Trigonal Ta3Tl2S6 from first principles

Ta3Tl2S6 was built from Ta3In2Se6 (R32; itself a constructed crystal) by replacing Se by S, then replacing In by Tl.

The geometry is from PBEsol (our DFT code, 420 eV cutoff) under symmetry constraints. Values from the hybrid HSE06 (our DFT code), the machine-learned potential PET-MAD-S 1.6 and r2SCAN (VASP) follow a separate relaxation.

Computing times, on virtual CPUs of a shared Intel Xeon server
Method | k-points | One run
PBEsol (our DFT code) | 6×6×6 | 90 s on 1 CPU
OFR2 (VASP) | 6×6×6 | not given
r2SCAN (VASP) | 6×6×6 | not given
HSE06 (our DFT code) | 6×6×6 | 2.2 min on 8 CPUs
PET-MAD-S 1.6 | n/a | 1.3 s on 1 CPU
One run is the wall time to compute the 11-atom cell from scratch, at fixed geometry with those k-points, plus any analysis of its bands, orbitals and charges, which differs between methods.

The formation energy's elemental references include the S8 molecule. HSE06 tends to make a metal's bands too wide and its moments too large, so a GGA is often nearer to measurement. The density of states is a broadened average over interpolated bands, and can be 20% or more from the value at the Fermi level itself.

The crystal is trigonal (R32). Its primitive cell in fractional coordinates:
a, b, c = 5.768, 5.768, 8.666 Å; α, β, γ = 109.44°, 109.44°, 60°
S 0.2706 0.6025 0.8073
S 0.9342 0.2706 0.8073
S 0.6025 0.9342 0.8073
S 0.0658 0.3975 0.1927
S 0.3975 0.7294 0.1927
S 0.7294 0.0658 0.1927
Tl 0.1664 0.1664 0.4991
Tl 0.8336 0.8336 0.5009
Ta 0 0 0
Ta 0.3333 0.3333 0.9998
Ta 0.6667 0.6667 0.0002

Property | PBEsol | HSE06 | PET-MAD-S 1.6 | r2SCAN
Formation energy (eV/atom) | −1.050 | −1.095 | −1.149 | −1.110
Volume per atom (Å³) | 20.96 | 21.64 | 22.04 | 21.80
Bulk modulus (GPa) | n/a | n/a | 57 | n/a
Density of states within 0.4 eV of E_F (states/eV per atom) | 0.27 | 0.21 | n/a | 0.26

It has no band gap in PBEsol, and the states at the Fermi level are mainly Ta d. It has none in HSE06 either.

At 0 K, PET-MAD-S 1.6 finds no imaginary vibration in a supercell of 44 atoms.